Relaxed point defects in Sc6Ga17Os6 (Fm-3m)

Each is one defect in a periodic cell, named by the atoms that it adds and removes. Nearby atoms may have rearranged, and its site needn't be the most stable one. Unless it was free, the lattice is the bulk crystal's, which may come from another functional.

One interstitial He atom (Ga34HeOs12Sc12), relaxed in r2SCAN with the lattice free:
59
Lattice="-6.2322 0 6.2363 6.2322 0 6.2363 0 12.4782 0" pbc="T T T"
Ga -1.632 4.621 1.66
Ga -1.632 7.965 1.66
Ga -1.785 1.9 1.809
Ga -1.785 10.686 1.809
Sc 0.038 0.054 2.823
Os -3.078 0.054 3.101
Os 0.038 3.166 3.118
Os -3.079 6.293 3.102
Os 0.038 9.42 3.118
Sc 0.038 6.293 3.362
Ga -4.374 1.899 4.394
Ga -1.809 4.465 4.373
Ga 1.885 4.465 4.373
Ga -1.809 8.12 4.373
Ga 1.885 8.12 4.373
Ga -4.374 10.687 4.394
Ga -1.713 1.806 4.472
Ga 1.788 1.806 4.472
Ga -4.525 4.62 4.542
Ga -4.525 7.965 4.542
Ga -1.713 10.779 4.472
Ga 1.788 10.779 4.472
Ga -6.195 0.054 6.218
Sc -3.36 0.054 6.219
He 0.038 0.054 6.21
Sc 3.436 0.054 6.219
Sc -6.195 2.922 6.22
Os -3.071 3.17 6.219
Os 3.147 3.17 6.219
Sc 0.038 3.458 6.219
Sc -2.826 6.293 6.219
Ga 0.038 6.293 6.218
Sc 2.901 6.293 6.219
Sc 0.038 9.128 6.219
Os -3.071 9.416 6.219
Os 3.147 9.416 6.219
Sc -6.195 9.664 6.22
Ga -4.525 4.621 7.896
Ga -4.525 7.965 7.896
Ga -1.712 1.806 7.966
Ga 1.787 1.806 7.966
Ga -4.372 1.9 8.045
Ga -4.372 10.686 8.045
Ga -1.712 10.78 7.966
Ga 1.787 10.78 7.966
Ga -1.809 4.465 8.064
Ga 1.885 4.465 8.064
Ga -1.809 8.121 8.064
Ga 1.885 8.121 8.064
Sc 0.038 6.293 9.075
Os -3.079 0.054 9.337
Os 0.038 3.167 9.32
Os -3.078 6.293 9.338
Os 0.038 9.419 9.32
Sc 0.038 0.054 9.612
Ga -1.783 1.899 10.63
Ga -1.783 10.687 10.63
Ga -1.631 4.62 10.779
Ga -1.631 7.965 10.779
